Relaxed structures: InAs0.875P0.125/In0.375Al0.125Ga0.5As on InAs0.375P0.625(001)

Each layer is strained to the substrate's lattice, and an alloy is one quasirandom cell.

Bulk In0.375Al0.125Ga0.5As, strained in its (001) plane (2 Al, 16 As, 8 Ga and 6 In atoms), relaxed in r2SCAN+rVV10:
32
Lattice="8.4287 0 0 0 8.4287 0 0 0 11.3378" pbc="T T T"
In 0.001 4.247 0.654
Ga 4.218 4.253 0.654
In 4.215 8.402 0.664
In 8.427 8.396 0.66
As 2.218 4.314 2.099
As 6.216 4.31 2.1
As 2.106 8.331 2.218
As 6.322 8.33 2.218
In 2.146 2.144 3.59
In 6.283 2.142 3.594
Al 2.139 6.286 3.586
Ga 6.284 6.283 3.593
As 0 6.207 4.9
As 4.211 6.318 5.013
As 0.001 2.21 5.068
As 4.214 2.103 5.179
Ga 0 4.247 6.416
Ga 4.214 4.245 6.431
In 0.002 8.385 6.424
Ga 4.216 8.393 6.444
As 2.106 4.226 7.776
As 6.321 4.23 7.77
As 2.214 8.42 7.88
As 6.22 8.42 7.874
Al 2.137 2.14 9.169
Ga 6.287 2.144 9.165
Ga 2.141 6.289 9.153
Ga 6.288 6.291 9.155
As 0.001 6.323 10.409
As -0.001 2.107 10.459
As 4.215 6.222 10.521
As 4.213 2.216 10.57

A superlattice of the two layers (3 Al, 45 As, 10 Ga, 35 In and 3 P atoms), relaxed in r2SCAN:
96
Lattice="8.4287 0 0 0 8.4287 0 0 0 35.5218" pbc="T T T"
In 4.258 4.266 0.848
In 8.383 4.262 0.839
In 4.219 8.37 0.797
In 8.426 8.381 0.753
As 2.102 4.238 2.338
P 6.325 4.238 2.343
As 2.095 8.403 2.32
As 6.336 8.405 2.325
In 6.329 2.146 3.813
In 2.1 2.104 3.851
In 2.101 6.324 3.894
In 6.327 6.284 3.854
As 4.225 2.11 5.377
As 8.419 2.111 5.401
As 4.224 6.319 5.406
As 8.418 6.317 5.418
In 4.22 0.007 6.935
In 4.215 4.209 6.94
In 0 4.217 6.96
In 8.423 8.426 6.953
As 2.115 4.224 8.495
As 6.314 4.224 8.495
As 2.115 8.419 8.494
As 6.314 8.419 8.494
In 2.107 2.111 10.022
In 6.321 2.106 10.015
In 2.15 6.318 10.067
In 6.282 6.324 10.058
As 4.219 2.114 11.553
As 8.423 2.109 11.563
P 4.221 6.315 11.562
As 8.424 6.322 11.571
In 4.217 8.393 13.039
In 0 0.006 13.111
In 4.255 4.25 13.066
In 8.386 4.21 13.114
As 2.138 0.01 14.623
As 6.293 0.009 14.625
As 2.12 4.206 14.583
P 6.307 4.208 14.585
In 6.287 2.168 16.123
In 2.129 6.304 16.123
In 6.301 6.263 16.081
In 2.142 2.127 16.167
As 8.418 6.316 17.593
As 8.417 2.111 17.658
As 4.227 6.227 17.675
As 4.228 2.21 17.763
Ga 4.218 4.262 19.144
In 0.003 4.245 19.168
In 4.225 8.396 19.164
In 8.418 8.395 19.161
As 2.224 4.318 20.592
As 6.211 4.312 20.594
As 2.107 8.326 20.703
As 6.321 8.326 20.721
In 2.149 2.142 22.068
In 6.279 2.142 22.079
Al 2.14 6.288 22.071
Ga 6.281 6.28 22.082
As 0.001 6.206 23.376
As 0.002 2.211 23.54
As 4.209 6.318 23.491
As 4.211 2.102 23.656
Ga 0.001 4.247 24.882
Ga 4.211 4.244 24.898
In 0.003 8.385 24.888
Ga 4.215 8.392 24.912
As 2.106 4.224 26.234
As 6.32 4.229 26.226
As 2.213 8.419 26.34
As 6.22 8.419 26.331
Al 2.137 2.14 27.616
Ga 6.286 2.145 27.613
Ga 2.141 6.287 27.601
Ga 6.287 6.29 27.604
As 0.001 6.322 28.847
As 0 2.106 28.892
As 4.21 2.22 29.012
As 4.212 6.217 28.966
In 0.002 4.244 30.417
Ga 4.216 4.251 30.439
In 0.003 8.399 30.422
In 4.209 8.404 30.427
As 2.202 4.313 31.872
As 6.231 4.307 31.868
As 2.106 8.334 31.979
As 6.321 8.333 31.958
In 6.3 2.129 33.347
Al 2.119 6.292 33.344
Ga 6.308 6.296 33.333
In 2.128 2.141 33.359
As 4.218 6.301 34.7
As 8.423 6.283 34.667
As 4.221 2.119 34.901
As 8.422 2.136 34.851
